Relaxed crystal structures

Al7As3S6 (F222), relaxed in r2SCAN+rVV10:
{"group": "F222", "cell": {"a": 16.197, "b": 5.407, "c": 15.909}, "sites": [["Al", "4a", 0, 0, 0], ["Al", "8g", 0, 0, 0.339], ["Al", "16k", 0.1727, -0.0133, 0.1566], ["S", "16k", 0.0836, 0.2487, 0.0773], ["S", "8h", 0.25, 0.25, 0.5749], ["As", "4c", 0.25, 0.25, 0.25], ["As", "8j", 0.5856, 0.25, 0.25]]}

CdAl4As2S4 (C222), relaxed in r2SCAN+rVV10:
{"group": "C222", "cell": {"a": 16.95, "b": 5.408, "c": 5.403}, "sites": [["Cd", "2a", 0, 0, 0], ["Al", "4e", 0.3365, 0, 0], ["Al", "4f", 0.164, 0, 0.5], ["S", "8l", 0.088, 0.2668, 0.2673], ["As", "4k", 0.25, 0.25, 0.7511]]}

CdAl4As2Se4 (C222), relaxed in r2SCAN+rVV10:
{"group": "C222", "cell": {"a": 17.447, "b": 5.563, "c": 5.556}, "sites": [["Cd", "2a", 0, 0, 0], ["Al", "4e", 0.3326, 0, 0], ["Al", "4f", 0.1683, 0, 0.5], ["Se", "8l", 0.087, 0.2732, 0.2743], ["As", "4k", 0.25, 0.25, 0.7522]]}

ZnAl4As2Se4 (C222), relaxed in r2SCAN+rVV10:
{"group": "C222", "cell": {"a": 16.781, "b": 5.537, "c": 5.539}, "sites": [["Zn", "2a", 0, 0, 0], ["Al", "4e", 0.3354, 0, 0], ["Al", "4f", 0.1642, 0, 0.5], ["Se", "8l", 0.0795, 0.2636, 0.263], ["As", "4k", 0.25, 0.25, 0.7489]]}

ZnAl6As4Se4 (I-42m), relaxed in r2SCAN+rVV10:
{"group": "I-42m", "cell": {"a": 5.578, "c": 22.39}, "sites": [["Zn", "2a", 0, 0, 0], ["Al", "8h", 0, 0.5, 0.1221], ["Al", "4e", 0, 0, 0.2497], ["Se", "8i", 0.2626, 0.2626, 0.059], ["As", "8i", 0.2508, 0.2508, 0.8141]]}

ZnAl6As4Se4 (F-43m), relaxed in r2SCAN+rVV10:
{"group": "F-43m", "cell": {"a": 11.196}, "sites": [["Zn", "4b", 0.5, 0.5, 0.5], ["Al", "24g", -0.0014, 0.25, 0.25], ["Se", "16e", 0.122, 0.122, 0.122], ["As", "16e", 0.6234, 0.6234, 0.6234]]}

MgAl6As4Se4 (F-43m), relaxed in r2SCAN+rVV10:
{"group": "F-43m", "cell": {"a": 11.294}, "sites": [["Mg", "4b", 0.5, 0.5, 0.5], ["Al", "24g", -0.0017, 0.25, 0.25], ["Se", "16e", 0.1231, 0.1231, 0.1231], ["As", "16e", 0.6268, 0.6268, 0.6268]]}

CdAl6As4Se4 (F-43m), relaxed in r2SCAN+rVV10:
{"group": "F-43m", "cell": {"a": 11.33}, "sites": [["Cd", "4b", 0.5, 0.5, 0.5], ["Al", "24g", -0.0011, 0.25, 0.25], ["Se", "16e", 0.1234, 0.1234, 0.1234], ["As", "16e", 0.6289, 0.6289, 0.6289]]}

BeAl6As4Se4 (F-43m), relaxed in r2SCAN+rVV10:
{"group": "F-43m", "cell": {"a": 11.057}, "sites": [["Be", "4b", 0.5, 0.5, 0.5], ["Al", "24g", -0.0017, 0.25, 0.25], ["Se", "16e", 0.1205, 0.1205, 0.1205], ["As", "16e", 0.6178, 0.6178, 0.6178]]}

ZnAl8As6Se4 (C222), relaxed in r2SCAN+rVV10:
{"group": "C222", "cell": {"a": 28.035, "b": 5.599, "c": 5.599}, "sites": [["Zn", "2a", 0, 0, 0], ["Al", "4e", 0.4028, 0, 0], ["Al", "4f", 0.0971, 0, 0.5], ["Al", "4e", 0.1988, 0, 0], ["Al", "4f", 0.3009, 0, 0.5], ["Se", "8l", 0.0469, 0.2622, 0.2622], ["As", "8l", 0.1479, 0.7494, 0.2508], ["As", "4k", 0.25, 0.25, 0.2494]]}

ZnAl6As4Se4 (I-4m2), relaxed in r2SCAN+rVV10:
{"group": "I-4m2", "cell": {"a": 7.925, "c": 22.359}, "sites": [["Zn", "2a", 0, 0, 0], ["Zn", "2d", 0, 0.5, 0.75], ["Al", "4f", 0, 0.5, -0.0004], ["Al", "4e", 0, 0, 0.2474], ["Al", "16j", 0.2525, 0.2485, 0.1252], ["As", "8i", 0.2495, 0, 0.0619], ["As", "8i", 0.2458, 0, 0.3107], ["Se", "8i", 0.2471, 0, 0.5615], ["Se", "8i", 0.2591, 0, 0.8117]]}

ZnAl6As4Se2S2 (I-4m2), relaxed in r2SCAN+rVV10:
{"group": "I-4m2", "cell": {"a": 7.861, "c": 22.13}, "sites": [["Zn", "2a", 0, 0, 0], ["Zn", "2d", 0, 0.5, 0.75], ["Al", "4f", 0, 0.5, -0.0016], ["Al", "4e", 0, 0, 0.2433], ["Al", "16j", 0.2468, 0.2493, 0.1277], ["As", "8i", 0.2484, 0, 0.0636], ["As", "8i", 0.2426, 0, 0.3092], ["Se", "8i", 0.2491, 0, 0.5628], ["S", "8i", 0.2474, 0, 0.8138]]}

ZnAl6As4S4 (I-4m2), relaxed in r2SCAN+rVV10:
{"group": "I-4m2", "cell": {"a": 7.792, "c": 21.89}, "sites": [["Zn", "2a", 0, 0, 0], ["Zn", "2d", 0, 0.5, 0.75], ["Al", "4f", 0, 0.5, 0.003], ["Al", "4e", 0, 0, 0.2418], ["Al", "16j", 0.2478, 0.2549, 0.1255], ["As", "8i", 0.252, 0, 0.0621], ["As", "8i", 0.2406, 0, 0.3098], ["S", "8i", 0.261, 0, 0.5653], ["S", "8i", 0.25, 0, 0.8153]]}

MgAl6As4Se4 (I-42m), relaxed in r2SCAN+rVV10:
{"group": "I-42m", "cell": {"a": 5.584, "c": 22.911}, "sites": [["Mg", "2a", 0, 0, 0], ["Al", "8h", 0, 0.5, 0.1251], ["Al", "4e", 0, 0, 0.2502], ["Se", "8i", 0.2671, 0.2671, 0.0635], ["As", "8i", 0.2496, 0.2496, 0.8126]]}

ZnAl6As4Se4 (P-421m), relaxed in r2SCAN+rVV10:
{"group": "P-42_1m", "cell": {"a": 5.576, "c": 22.41}, "sites": [["Zn", "2c", 0, 0.5, 0.1218], ["Al", "2a", 0, 0, 0], ["Al", "4d", 0, 0, 0.2439], ["Al", "2c", 0, 0.5, 0.3715], ["Al", "2c", 0, 0.5, 0.628], ["Al", "2b", 0, 0, 0.5], ["Se", "4e", 0.2627, 0.7627, 0.1808], ["Se", "4e", 0.2379, 0.7379, 0.9373], ["As", "4e", 0.2493, 0.7493, 0.6924], ["As", "4e", 0.2496, 0.7496, 0.4359]]}

ZnAl6As4Se4 (Pm), relaxed in r2SCAN+rVV10:
{"group": "Pm", "cell": {"a": 6.845, "b": 7.909, "c": 6.511, "beta": 89.89}, "sites": [["Zn", "1a", 0.8333, 0, 0], ["Al", "1b", 0.8293, 0.5, 0.0051], ["Al", "2c", 0.3387, 0.2481, 0.0065], ["Al", "1a", 0.1733, 0, 0.5049], ["Al", "2c", 0.6671, 0.2467, 0.5043], ["As", "1a", 0.8405, 0, 0.3744], ["Se", "1b", 0.8348, 0.5, 0.3802], ["Se", "2c", 0.3303, 0.258, 0.3824], ["Se", "1b", 0.1661, 0.5, 0.8836], ["As", "1a", 0.1707, 0, 0.8787], ["As", "2c", 0.6687, 0.2521, 0.8773]]}
